Relaxed crystal structures

PdTi5Si12O36 (C2), relaxed in r2SCANh:
{"group": "C2", "cell": {"a": 16.55, "b": 8.675, "c": 9.21, "beta": 110.24}, "sites": [["Pd", "2a", 0, 0.0912, 0], ["Ti", "4c", 0.3348, 0.1075, 0.3331], ["Ti", "4c", 0.1684, 0.8911, 0.1695], ["Ti", "2b", 0, 0.3946, 0.5], ["Si", "4c", 0.0673, 0.41, 0.8701], ["Si", "4c", 0.401, 0.419, 0.2013], ["Si", "4c", 0.7337, 0.4153, 0.533], ["Si", "4c", 0.0989, 0.5809, 0.2985], ["Si", "4c", 0.4325, 0.588, 0.6349], ["Si", "4c", 0.7667, 0.5839, 0.9681], ["O", "4c", 0.9073, 0.0762, 0.7932], ["O", "4c", 0.2457, 0.0691, 0.1291], ["O", "4c", 0.5774, 0.0702, 0.4598], ["O", "4c", 0.256, 0.9276, 0.3726], ["O", "4c", 0.5882, 0.9304, 0.7073], ["O", "4c", 0.9237, 0.9248, 0.0401], ["O", "4c", 0.0657, 0.2327, 0.919], ["O", "4c", 0.3904, 0.2439, 0.2517], ["O", "4c", 0.7217, 0.241, 0.583], ["O", "4c", 0.1101, 0.7564, 0.2479], ["O", "4c", 0.4427, 0.7612, 0.5816], ["O", "4c", 0.7772, 0.7598, 0.9183], ["O", "4c", 0.8108, 0.4936, 0.6695], ["O", "4c", 0.1434, 0.4975, 0.0029], ["O", "4c", 0.4787, 0.4973, 0.3357], ["O", "4c", 0.3553, 0.5072, 0.4997], ["O", "4c", 0.6891, 0.5062, 0.831], ["O", "4c", 0.0232, 0.4981, 0.1625]]}

Ti8Si16O47Se (P1), relaxed in r2SCANh:
{"group": "P1", "cell": {"a": 9.613, "b": 8.857, "c": 10.596, "alpha": 89.78, "beta": 110.01, "gamma": 89.17}, "sites": [["Se", "1a", 0.1397, 0.2415, 0.0435], ["Ti", "1a", 0.9825, 0.0929, 0.1219], ["Ti", "1a", 0.001, 0.1116, 0.6222], ["Ti", "1a", -0.0025, 0.8904, 0.3779], ["Ti", "1a", -0.0012, 0.885, 0.868], ["Ti", "1a", 0.5061, 0.6117, 0.129], ["Ti", "1a", 0.5037, 0.6122, 0.6291], ["Ti", "1a", 0.4986, 0.392, 0.3777], ["Ti", "1a", 0.5004, 0.3877, 0.8768], ["Si", "1a", 0.2037, 0.461, 0.1286], ["Si", "1a", 0.2004, 0.4199, 0.6328], ["Si", "1a", 0.7995, 0.4136, 0.1273], ["Si", "1a", 0.7987, 0.4115, 0.6264], ["Si", "1a", 0.8037, 0.5794, 0.3787], ["Si", "1a", 0.803, 0.5766, 0.8761], ["Si", "1a", 0.2034, 0.5921, 0.387], ["Si", "1a", 0.2076, 0.6028, 0.875], ["Si", "1a", 0.6964, 0.914, 0.124], ["Si", "1a", 0.6988, 0.9152, 0.6225], ["Si", "1a", 0.298, 0.9165, 0.1206], ["Si", "1a", 0.2999, 0.921, 0.6207], ["Si", "1a", 0.2938, 0.0872, 0.3673], ["Si", "1a", 0.2984, 0.0832, 0.8705], ["Si", "1a", 0.6973, 0.0832, 0.3731], ["Si", "1a", 0.6936, 0.0774, 0.8708], ["O", "1a", 0.1123, 0.0703, 0.3103], ["O", "1a", 0.1163, 0.0681, 0.8076], ["O", "1a", 0.8793, 0.0664, 0.4309], ["O", "1a", 0.8735, 0.0507, 0.9303], ["O", "1a", 0.8786, 0.9241, 0.1843], ["O", "1a", 0.8796, 0.9318, 0.6807], ["O", "1a", 0.1158, 0.9175, 0.06], ["O", "1a", 0.1175, 0.937, 0.5644], ["O", "1a", 0.6227, 0.5691, 0.3202], ["O", "1a", 0.6208, 0.5665, 0.8172], ["O", "1a", 0.3836, 0.5686, 0.441], ["O", "1a", 0.387, 0.5713, 0.9365], ["O", "1a", 0.3855, 0.4555, 0.1924], ["O", "1a", 0.3822, 0.4346, 0.6885], ["O", "1a", 0.6182, 0.43, 0.0679], ["O", "1a", 0.6173, 0.4313, 0.5673], ["O", "1a", 0.1348, 0.2503, 0.6096], ["O", "1a", 0.8572, 0.2391, 0.1383], ["O", "1a", 0.856, 0.2382, 0.635], ["O", "1a", 0.868, 0.7499, 0.3924], ["O", "1a", 0.8683, 0.7452, 0.882], ["O", "1a", 0.1453, 0.7656, 0.3688], ["O", "1a", 0.146, 0.7736, 0.8376], ["O", "1a", 0.6444, 0.7412, 0.1132], ["O", "1a", 0.6401, 0.7428, 0.6109], ["O", "1a", 0.3721, 0.7492, 0.1437], ["O", "1a", 0.3641, 0.7487, 0.6394], ["O", "1a", 0.3571, 0.2586, 0.3826], ["O", "1a", 0.3651, 0.2532, 0.8878], ["O", "1a", 0.6346, 0.2557, 0.3598], ["O", "1a", 0.6384, 0.2524, 0.8605], ["O", "1a", 0.1412, 0.5077, 0.4906], ["O", "1a", 0.1461, 0.5637, 0.9951], ["O", "1a", 0.8602, 0.4862, 0.2744], ["O", "1a", 0.8598, 0.4794, 0.7749], ["O", "1a", 0.8595, 0.5044, 0.0247], ["O", "1a", 0.8609, 0.5028, 0.5256], ["O", "1a", 0.1397, 0.5181, 0.2407], ["O", "1a", 0.1441, 0.5004, 0.7434], ["O", "1a", 0.6386, 0.9919, 0.4759], ["O", "1a", 0.6364, 0.9907, 0.9775], ["O", "1a", 0.3541, 0.9974, 0.2642], ["O", "1a", 0.3594, 1.0011, 0.7641], ["O", "1a", 0.3578, 0.996, 0.0123], ["O", "1a", 0.3546, 0.0089, 0.5136], ["O", "1a", 0.6389, 0.0065, 0.2274], ["O", "1a", 0.635, 0.0031, 0.7246]]}

Ti5OsSi12O36 (C2), relaxed in r2SCANh:
{"group": "C2", "cell": {"a": 16.558, "b": 8.714, "c": 9.214, "beta": 110.14}, "sites": [["Os", "2a", 0, 0.0926, 0], ["Ti", "4c", 0.3347, 0.1074, 0.3342], ["Ti", "4c", 0.1699, 0.8911, 0.1711], ["Ti", "2b", 0, 0.3922, 0.5], ["Si", "4c", 0.0679, 0.4153, 0.8704], ["Si", "4c", 0.4006, 0.4184, 0.2015], ["Si", "4c", 0.7342, 0.4138, 0.5341], ["Si", "4c", 0.0995, 0.581, 0.2987], ["Si", "4c", 0.4313, 0.5847, 0.6323], ["Si", "4c", 0.7656, 0.5871, 0.9687], ["O", "4c", 0.9064, 0.0711, 0.79], ["O", "4c", 0.2451, 0.0705, 0.1301], ["O", "4c", 0.5778, 0.0688, 0.4598], ["O", "4c", 0.2566, 0.9277, 0.374], ["O", "4c", 0.588, 0.9312, 0.7067], ["O", "4c", 0.9227, 0.9265, 0.0399], ["O", "4c", 0.0631, 0.2438, 0.927], ["O", "4c", 0.3894, 0.2449, 0.2526], ["O", "4c", 0.7223, 0.2393, 0.5817], ["O", "4c", 0.1123, 0.7555, 0.2492], ["O", "4c", 0.4428, 0.7582, 0.5814], ["O", "4c", 0.775, 0.7623, 0.9181], ["O", "4c", 0.8114, 0.4907, 0.6709], ["O", "4c", 0.144, 0.5034, 0.0018], ["O", "4c", 0.4788, 0.4963, 0.3353], ["O", "4c", 0.3549, 0.5043, 0.4959], ["O", "4c", 0.6885, 0.5086, 0.8319], ["O", "4c", 0.0224, 0.5035, 0.1624]]}

Ti7Si16TeO48 (P2), relaxed in r2SCANh:
{"group": "P2", "cell": {"a": 9.633, "b": 8.776, "c": 10.66, "beta": 110.22}, "sites": [["Te", "1a", 0, 0.1148, 0], ["Ti", "1b", 0, 0.1083, 0.5], ["Ti", "1c", 0.5, 0.6072, 0], ["Ti", "1d", 0.5, 0.6094, 0.5], ["Ti", "2e", -0.0025, 0.8874, 0.2591], ["Ti", "2e", 0.501, 0.3909, 0.2515], ["Si", "2e", 0.2017, 0.4301, -0.0004], ["Si", "2e", 0.2015, 0.4126, 0.5001], ["Si", "2e", 0.2007, 0.5848, 0.2533], ["Si", "2e", 0.2017, 0.5855, 0.7457], ["Si", "2e", 0.6981, 0.9151, 0.0033], ["Si", "2e", 0.6989, 0.9154, 0.4968], ["Si", "2e", 0.699, 0.0839, 0.2501], ["Si", "2e", 0.7005, 0.083, 0.7442], ["O", "2e", 0.1189, 0.0799, 0.2118], ["O", "2e", 0.1197, 0.0681, 0.6897], ["O", "2e", 0.123, 0.9136, 0.9241], ["O", "2e", 0.1199, 0.9309, 0.4477], ["O", "2e", 0.6173, 0.5688, 0.1922], ["O", "2e", 0.6179, 0.5685, 0.6894], ["O", "2e", 0.6173, 0.4358, 0.9398], ["O", "2e", 0.6171, 0.4298, 0.4409], ["O", "2e", 0.1428, 0.2558, 0.9778], ["O", "2e", 0.1395, 0.2399, 0.485], ["O", "2e", 0.1383, 0.7571, 0.2426], ["O", "2e", 0.1381, 0.7568, 0.7171], ["O", "2e", 0.6331, 0.7442, 0.9833], ["O", "2e", 0.6376, 0.7417, 0.4829], ["O", "2e", 0.639, 0.2579, 0.2362], ["O", "2e", 0.6339, 0.2543, 0.7335], ["O", "2e", 0.1422, 0.4911, 0.3552], ["O", "2e", 0.1424, 0.5119, 0.8566], ["O", "2e", 0.1416, 0.5104, 0.1063], ["O", "2e", 0.1422, 0.4965, 0.6059], ["O", "2e", 0.6369, 0.9945, 0.3518], ["O", "2e", 0.658, 0.9958, 0.8598], ["O", "2e", 0.6364, 0.0082, 0.1036], ["O", "2e", 0.6378, 0.0007, 0.6014]]}

PbTi7Si16O48 (P2), relaxed in r2SCANh:
{"group": "P2", "cell": {"a": 9.631, "b": 8.759, "c": 10.622, "beta": 109.88}, "sites": [["Pb", "1a", 0, 0.1107, 0], ["Ti", "1b", 0, 0.1091, 0.5], ["Ti", "1c", 0.5, 0.6098, 0], ["Ti", "1d", 0.5, 0.608, 0.5], ["Ti", "2e", 0.0022, 0.8865, 0.2579], ["Ti", "2e", 0.5023, 0.3914, 0.2504], ["Si", "2e", 0.2065, 0.4202, -0.0007], ["Si", "2e", 0.2016, 0.4144, 0.5014], ["Si", "2e", 0.2007, 0.579, 0.251], ["Si", "2e", 0.2024, 0.586, 0.7488], ["Si", "2e", 0.7012, 0.916, 0.0022], ["Si", "2e", 0.6982, 0.9154, 0.4969], ["Si", "2e", 0.7029, 0.0851, 0.2501], ["Si", "2e", 0.6967, 0.0816, 0.7456], ["O", "2e", 0.1224, 0.0698, 0.2069], ["O", "2e", 0.1161, 0.0678, 0.6897], ["O", "2e", 0.117, 0.9225, 0.9348], ["O", "2e", 0.1202, 0.9289, 0.4447], ["O", "2e", 0.6171, 0.5714, 0.1928], ["O", "2e", 0.6179, 0.5669, 0.6897], ["O", "2e", 0.6127, 0.4379, 0.939], ["O", "2e", 0.6175, 0.4303, 0.4409], ["O", "2e", 0.165, 0.2434, 0.9776], ["O", "2e", 0.1399, 0.2409, 0.4875], ["O", "2e", 0.1372, 0.7519, 0.2383], ["O", "2e", 0.1394, 0.7591, 0.7273], ["O", "2e", 0.6387, 0.7438, 0.9877], ["O", "2e", 0.6372, 0.7417, 0.4828], ["O", "2e", 0.6422, 0.2591, 0.2364], ["O", "2e", 0.6327, 0.2539, 0.7342], ["O", "2e", 0.1417, 0.4895, 0.3552], ["O", "2e", 0.1438, 0.5073, 0.8579], ["O", "2e", 0.1433, 0.4989, 0.1063], ["O", "2e", 0.1421, 0.5029, 0.6057], ["O", "2e", 0.6407, 0.9959, 0.3528], ["O", "2e", 0.6482, 0.9912, 0.8559], ["O", "2e", 0.6415, 0.0069, 0.1051], ["O", "2e", 0.637, 0.0021, 0.6012]]}

Ti8Si16O47S (P1), relaxed in r2SCANh:
{"group": "P1", "cell": {"a": 9.602, "b": 8.825, "c": 10.596, "alpha": 89.9, "beta": 109.97, "gamma": 89.33}, "sites": [["S", "1a", 0.1484, 0.2348, 0.0608], ["Ti", "1a", 0.9855, 0.0943, 0.1224], ["Ti", "1a", 0.0006, 0.1106, 0.6232], ["Ti", "1a", -0.0013, 0.8904, 0.3777], ["Ti", "1a", -0.0008, 0.8872, 0.8693], ["Ti", "1a", 0.5048, 0.6106, 0.1281], ["Ti", "1a", 0.5029, 0.6112, 0.6283], ["Ti", "1a", 0.4989, 0.3919, 0.3769], ["Ti", "1a", 0.4998, 0.3885, 0.8764], ["Si", "1a", 0.2036, 0.4503, 0.1267], ["Si", "1a", 0.2006, 0.4186, 0.6308], ["Si", "1a", 0.7997, 0.4146, 0.1266], ["Si", "1a", 0.7985, 0.4123, 0.6257], ["Si", "1a", 0.8026, 0.5805, 0.3779], ["Si", "1a", 0.8025, 0.5779, 0.8756], ["Si", "1a", 0.2027, 0.5889, 0.3838], ["Si", "1a", 0.2066, 0.5995, 0.8746], ["Si", "1a", 0.6973, 0.9142, 0.1244], ["Si", "1a", 0.6993, 0.915, 0.6229], ["Si", "1a", 0.2978, 0.9158, 0.1217], ["Si", "1a", 0.2999, 0.9204, 0.6225], ["Si", "1a", 0.2949, 0.0856, 0.3691], ["Si", "1a", 0.2976, 0.0842, 0.8725], ["Si", "1a", 0.6984, 0.0832, 0.3738], ["Si", "1a", 0.6945, 0.0782, 0.8716], ["O", "1a", 0.1132, 0.069, 0.3122], ["O", "1a", 0.1155, 0.0696, 0.8105], ["O", "1a", 0.8804, 0.0667, 0.4317], ["O", "1a", 0.8751, 0.0547, 0.931], ["O", "1a", 0.8796, 0.9255, 0.184], ["O", "1a", 0.8804, 0.9316, 0.6812], ["O", "1a", 0.1153, 0.9191, 0.0618], ["O", "1a", 0.1174, 0.9349, 0.5653], ["O", "1a", 0.6214, 0.5693, 0.3195], ["O", "1a", 0.6202, 0.5669, 0.8169], ["O", "1a", 0.3834, 0.5684, 0.4392], ["O", "1a", 0.3867, 0.5709, 0.9354], ["O", "1a", 0.3856, 0.4509, 0.1901], ["O", "1a", 0.3825, 0.4333, 0.6874], ["O", "1a", 0.6182, 0.4298, 0.0675], ["O", "1a", 0.617, 0.4311, 0.5669], ["O", "1a", 0.1358, 0.248, 0.6102], ["O", "1a", 0.8597, 0.2405, 0.138], ["O", "1a", 0.8563, 0.2386, 0.6351], ["O", "1a", 0.8663, 0.7518, 0.3917], ["O", "1a", 0.8674, 0.7476, 0.883], ["O", "1a", 0.1436, 0.7625, 0.3666], ["O", "1a", 0.146, 0.7717, 0.8429], ["O", "1a", 0.6438, 0.741, 0.1132], ["O", "1a", 0.6402, 0.7421, 0.6107], ["O", "1a", 0.3687, 0.7467, 0.1413], ["O", "1a", 0.3639, 0.7477, 0.6399], ["O", "1a", 0.3584, 0.2575, 0.3835], ["O", "1a", 0.363, 0.2552, 0.8891], ["O", "1a", 0.6362, 0.2562, 0.3601], ["O", "1a", 0.6377, 0.2529, 0.8606], ["O", "1a", 0.1413, 0.5036, 0.4877], ["O", "1a", 0.1442, 0.549, 0.9913], ["O", "1a", 0.8599, 0.488, 0.2735], ["O", "1a", 0.8597, 0.4814, 0.774], ["O", "1a", 0.8596, 0.505, 0.0237], ["O", "1a", 0.8603, 0.5035, 0.5244], ["O", "1a", 0.1401, 0.5127, 0.238], ["O", "1a", 0.1435, 0.5022, 0.7395], ["O", "1a", 0.6393, 0.9923, 0.4767], ["O", "1a", 0.6373, 0.9908, 0.978], ["O", "1a", 0.3553, 0.9935, 0.267], ["O", "1a", 0.3585, 1.0007, 0.7662], ["O", "1a", 0.3576, 0.9979, 0.0146], ["O", "1a", 0.3552, 0.0089, 0.5159], ["O", "1a", 0.6397, 0.0065, 0.228], ["O", "1a", 0.6361, 0.0028, 0.7257]]}

PdTi7Si16O48 (P2), relaxed in r2SCANh:
{"group": "P2", "cell": {"a": 9.573, "b": 8.683, "c": 10.607, "beta": 110.06}, "sites": [["Pd", "1a", 0, 0.0902, 0], ["Ti", "1b", 0, 0.1087, 0.5], ["Ti", "1c", 0.5, 0.6069, 0], ["Ti", "1d", 0.5, 0.6069, 0.5], ["Ti", "2e", 0.0009, 0.8903, 0.2527], ["Ti", "2e", 0.499, 0.3931, 0.2482], ["Si", "2e", 0.1973, 0.4089, 0.998], ["Si", "2e", 0.2017, 0.4166, 0.5008], ["Si", "2e", 0.1997, 0.5805, 0.2484], ["Si", "2e", 0.2011, 0.5831, 0.7511], ["Si", "2e", 0.6994, 0.917, -0.0019], ["Si", "2e", 0.7007, 0.9164, 0.4991], ["Si", "2e", 0.7015, 0.0843, 0.2494], ["Si", "2e", 0.7026, 0.087, 0.75], ["O", "2e", 0.1141, 0.0754, 0.1961], ["O", "2e", 0.1166, 0.0687, 0.6908], ["O", "2e", 0.1165, 0.9236, 0.944], ["O", "2e", 0.1167, 0.9281, 0.4421], ["O", "2e", 0.6166, 0.5696, 0.1908], ["O", "2e", 0.6177, 0.5699, 0.6924], ["O", "2e", 0.6191, 0.4289, 0.9424], ["O", "2e", 0.6163, 0.431, 0.4409], ["O", "2e", 0.1465, 0.2318, 0.9749], ["O", "2e", 0.1403, 0.2416, 0.4867], ["O", "2e", 0.1376, 0.7559, 0.2338], ["O", "2e", 0.141, 0.7589, 0.7364], ["O", "2e", 0.6382, 0.7423, 0.9842], ["O", "2e", 0.6389, 0.7422, 0.486], ["O", "2e", 0.6393, 0.2586, 0.2354], ["O", "2e", 0.6395, 0.2603, 0.7347], ["O", "2e", 0.1414, 0.4941, 0.355], ["O", "2e", 0.1408, 0.4967, 0.8556], ["O", "2e", 0.1396, 0.4971, 0.1049], ["O", "2e", 0.1417, 0.5061, 0.6049], ["O", "2e", 0.6413, 0.9941, 0.3534], ["O", "2e", 0.6434, 0.9952, 0.853], ["O", "2e", 0.6418, 0.0052, 0.1039], ["O", "2e", 0.6444, 0.0082, 0.6044]]}

Ti8OsSi15O48 (P1), relaxed in r2SCANh:
{"group": "P1", "cell": {"a": 9.646, "b": 8.757, "c": 10.614, "alpha": 89.62, "beta": 110.09, "gamma": 89.18}, "sites": [["Os", "1a", 0.2291, 0.3889, 0.1619], ["Ti", "1a", 0.9885, 0.0941, 0.1202], ["Ti", "1a", 0.0003, 0.1118, 0.6271], ["Ti", "1a", -0.0017, 0.8965, 0.3803], ["Ti", "1a", -0.0003, 0.8855, 0.8737], ["Ti", "1a", 0.5063, 0.6151, 0.1179], ["Ti", "1a", 0.5046, 0.6116, 0.6277], ["Ti", "1a", 0.4979, 0.4025, 0.3703], ["Ti", "1a", 0.4994, 0.3905, 0.8745], ["Si", "1a", 0.2003, 0.4197, 0.6301], ["Si", "1a", 0.8015, 0.4164, 0.1243], ["Si", "1a", 0.7968, 0.4154, 0.6241], ["Si", "1a", 0.8011, 0.5833, 0.3754], ["Si", "1a", 0.8012, 0.5808, 0.8745], ["Si", "1a", 0.2033, 0.5955, 0.3855], ["Si", "1a", 0.2023, 0.5795, 0.8831], ["Si", "1a", 0.7001, 0.9194, 0.125], ["Si", "1a", 0.7035, 0.9125, 0.626], ["Si", "1a", 0.2951, 0.9137, 0.125], ["Si", "1a", 0.301, 0.9273, 0.6239], ["Si", "1a", 0.2866, 0.0887, 0.3678], ["Si", "1a", 0.2969, 0.0861, 0.8756], ["Si", "1a", 0.6974, 0.0816, 0.3764], ["Si", "1a", 0.6966, 0.0812, 0.8708], ["O", "1a", 0.1076, 0.0687, 0.3152], ["O", "1a", 0.1159, 0.0705, 0.8161], ["O", "1a", 0.8791, 0.0695, 0.4349], ["O", "1a", 0.8769, 0.0619, 0.9296], ["O", "1a", 0.881, 0.9297, 0.1846], ["O", "1a", 0.8836, 0.9303, 0.6834], ["O", "1a", 0.1137, 0.9204, 0.0658], ["O", "1a", 0.1189, 0.938, 0.5687], ["O", "1a", 0.6203, 0.5758, 0.3175], ["O", "1a", 0.619, 0.5682, 0.8162], ["O", "1a", 0.383, 0.5709, 0.4362], ["O", "1a", 0.3853, 0.5715, 0.9326], ["O", "1a", 0.4214, 0.4286, 0.1771], ["O", "1a", 0.3816, 0.4347, 0.6853], ["O", "1a", 0.6214, 0.4332, 0.062], ["O", "1a", 0.6159, 0.434, 0.5648], ["O", "1a", 0.1338, 0.214, 0.1004], ["O", "1a", 0.1358, 0.248, 0.6124], ["O", "1a", 0.8614, 0.2417, 0.1369], ["O", "1a", 0.8563, 0.2402, 0.6385], ["O", "1a", 0.8664, 0.7546, 0.3908], ["O", "1a", 0.8606, 0.7538, 0.8851], ["O", "1a", 0.1464, 0.7701, 0.3729], ["O", "1a", 0.1405, 0.7559, 0.8614], ["O", "1a", 0.6467, 0.745, 0.1088], ["O", "1a", 0.6455, 0.7386, 0.6135], ["O", "1a", 0.367, 0.7435, 0.1391], ["O", "1a", 0.368, 0.7549, 0.6345], ["O", "1a", 0.3297, 0.2677, 0.3567], ["O", "1a", 0.3614, 0.258, 0.8906], ["O", "1a", 0.6294, 0.2525, 0.3661], ["O", "1a", 0.6357, 0.2558, 0.8551], ["O", "1a", 0.1417, 0.5019, 0.4848], ["O", "1a", 0.1462, 0.4965, 0.9893], ["O", "1a", 0.8581, 0.4907, 0.2708], ["O", "1a", 0.8577, 0.4889, 0.7704], ["O", "1a", 0.8615, 0.5055, 0.0214], ["O", "1a", 0.8586, 0.5023, 0.5207], ["O", "1a", 0.1387, 0.5377, 0.2308], ["O", "1a", 0.1425, 0.5061, 0.7356], ["O", "1a", 0.6404, 0.9859, 0.4782], ["O", "1a", 0.6391, 0.9985, 0.9793], ["O", "1a", 0.35, 0.9898, 0.2713], ["O", "1a", 0.358, 0.9978, 0.7719], ["O", "1a", 0.353, 0.0082, 0.0223], ["O", "1a", 0.3533, 0.0292, 0.5207], ["O", "1a", 0.6409, 0.0072, 0.2297], ["O", "1a", 0.6385, 0.0011, 0.7269]]}

Ti3Si5O16 (P1), relaxed in r2SCANh:
{"group": "P1", "cell": {"a": 9.614, "b": 8.736, "c": 10.654, "alpha": 89.91, "beta": 109.97, "gamma": 89.58}, "sites": [["Ti", "1a", 0.2291, 0.3889, 0.1619], ["Ti", "1a", 1.0239, 0.0741, 0.166], ["Ti", "1a", 0.0329, 0.086, 0.6687], ["Ti", "1a", 0.0323, 0.8695, 0.4212], ["Ti", "1a", 0.0312, 0.8667, 0.9162], ["Ti", "1a", 0.5342, 0.5851, 0.166], ["Ti", "1a", 0.5346, 0.5863, 0.6671], ["Ti", "1a", 0.5332, 0.3695, 0.4153], ["Ti", "1a", 0.5308, 0.3675, 0.9155], ["Si", "1a", 0.2341, 0.3952, 0.6659], ["Si", "1a", 0.8301, 0.3899, 0.1648], ["Si", "1a", 0.8292, 0.3898, 0.6638], ["Si", "1a", 0.8327, 0.5576, 0.4159], ["Si", "1a", 0.8332, 0.5544, 0.9149], ["Si", "1a", 0.2359, 0.5672, 0.4219], ["Si", "1a", 0.2365, 0.5712, 0.9086], ["Si", "1a", 0.7326, 0.891, 0.1691], ["Si", "1a", 0.734, 0.891, 0.6679], ["Si", "1a", 0.3275, 0.8917, 0.1659], ["Si", "1a", 0.3325, 0.899, 0.6671], ["Si", "1a", 0.3262, 0.0627, 0.4135], ["Si", "1a", 0.3282, 0.0629, 0.9172], ["Si", "1a", 0.7328, 0.0578, 0.4187], ["Si", "1a", 0.7292, 0.0552, 0.9165], ["O", "1a", 0.1449, 0.0462, 0.3581], ["O", "1a", 0.1466, 0.0503, 0.8585], ["O", "1a", 0.9143, 0.0435, 0.4771], ["O", "1a", 0.9103, 0.0386, 0.9744], ["O", "1a", 0.9141, 0.9025, 0.2283], ["O", "1a", 0.9149, 0.9073, 0.7264], ["O", "1a", 0.1456, 0.8974, 0.1076], ["O", "1a", 0.1504, 0.9112, 0.6109], ["O", "1a", 0.6515, 0.5479, 0.3591], ["O", "1a", 0.6512, 0.5433, 0.8571], ["O", "1a", 0.4168, 0.5474, 0.4768], ["O", "1a", 0.417, 0.549, 0.9727], ["O", "1a", 0.4302, 0.4096, 0.2255], ["O", "1a", 0.4159, 0.4075, 0.7249], ["O", "1a", 0.6492, 0.4078, 0.1047], ["O", "1a", 0.648, 0.4069, 0.606], ["O", "1a", 0.1629, 0.1961, 0.1443], ["O", "1a", 0.1689, 0.2236, 0.6556], ["O", "1a", 0.8883, 0.2145, 0.1792], ["O", "1a", 0.8883, 0.2149, 0.6784], ["O", "1a", 0.8982, 0.7297, 0.4331], ["O", "1a", 0.8978, 0.7266, 0.9287], ["O", "1a", 0.1789, 0.7423, 0.4128], ["O", "1a", 0.1782, 0.746, 0.8979], ["O", "1a", 0.6747, 0.7171, 0.1546], ["O", "1a", 0.6752, 0.7163, 0.6534], ["O", "1a", 0.3944, 0.7194, 0.1783], ["O", "1a", 0.3982, 0.7257, 0.6802], ["O", "1a", 0.3854, 0.2372, 0.4175], ["O", "1a", 0.3902, 0.2367, 0.9312], ["O", "1a", 0.6708, 0.232, 0.4046], ["O", "1a", 0.6672, 0.2294, 0.9014], ["O", "1a", 0.1752, 0.4707, 0.5202], ["O", "1a", 0.1664, 0.4804, 1.0039], ["O", "1a", 0.8885, 0.4674, 0.3097], ["O", "1a", 0.8892, 0.4644, 0.8094], ["O", "1a", 0.8924, 0.4748, 0.0602], ["O", "1a", 0.8905, 0.4767, 0.5602], ["O", "1a", 0.1689, 0.497, 0.275], ["O", "1a", 0.176, 0.4964, 0.7635], ["O", "1a", 0.6733, 0.9686, 0.5224], ["O", "1a", 0.6725, 0.9683, 1.0234], ["O", "1a", 0.3848, 0.9662, 0.3123], ["O", "1a", 0.3891, 0.9744, 0.8134], ["O", "1a", 0.3853, -0.0137, 0.0633], ["O", "1a", 0.3875, -0.0061, 0.5628], ["O", "1a", 0.6737, -0.0195, 0.2735], ["O", "1a", 0.6713, -0.0234, 0.7718]]}

PdTi7Si16O48 (P2), relaxed in r2SCANh:
{"group": "P2", "cell": {"a": 9.508, "b": 8.855, "c": 10.682, "beta": 110.24}, "sites": [["Pd", "1a", 0, 0.0686, 0], ["Ti", "1b", 0, 0.1099, 0.5], ["Ti", "1c", 0.5, 0.6049, 0], ["Ti", "1d", 0.5, 0.6079, 0.5], ["Ti", "2e", -0.003, 0.894, 0.2613], ["Ti", "2e", 0.4906, 0.3839, 0.2498], ["Si", "2e", 0.1815, 0.4538, 0.9992], ["Si", "2e", 0.2032, 0.4124, 0.502], ["Si", "2e", 0.1998, 0.5926, 0.2608], ["Si", "2e", 0.2058, 0.5908, 0.7449], ["Si", "2e", 0.6998, 0.9111, 1.0009], ["Si", "2e", 0.698, 0.9138, 0.4953], ["Si", "2e", 0.6945, 0.0805, 0.2481], ["Si", "2e", 0.7067, 0.076, 0.7444], ["O", "2e", 0.1135, 0.0636, 0.2125], ["O", "2e", 0.1217, 0.0713, 0.6907], ["O", "2e", 0.1193, 0.9027, 0.9292], ["O", "2e", 0.1187, 0.9346, 0.4512], ["O", "2e", 0.6117, 0.5617, 0.1884], ["O", "2e", 0.6186, 0.567, 0.6883], ["O", "2e", 0.6375, 0.4269, 0.9415], ["O", "2e", 0.6131, 0.4272, 0.4385], ["O", "2e", 0.0551, 0.3079, 0.9663], ["O", "2e", 0.1414, 0.2416, 0.4873], ["O", "2e", 0.1432, 0.7627, 0.2606], ["O", "2e", 0.1482, 0.7626, 0.7202], ["O", "2e", 0.6316, 0.7412, 0.9817], ["O", "2e", 0.6383, 0.74, 0.4817], ["O", "2e", 0.6289, 0.2516, 0.2327], ["O", "2e", 0.6455, 0.2497, 0.7346], ["O", "2e", 0.1419, 0.4891, 0.3566], ["O", "2e", 0.139, 0.52, 0.8525], ["O", "2e", 0.1347, 0.5455, 0.1062], ["O", "2e", 0.1446, 0.5001, 0.6066], ["O", "2e", 0.6334, 0.9901, 0.3495], ["O", "2e", 0.6565, 0.9939, 0.8586], ["O", "2e", 0.6391, 0.0054, 0.1016], ["O", "2e", 0.6363, -0.0018, 0.5999]]}
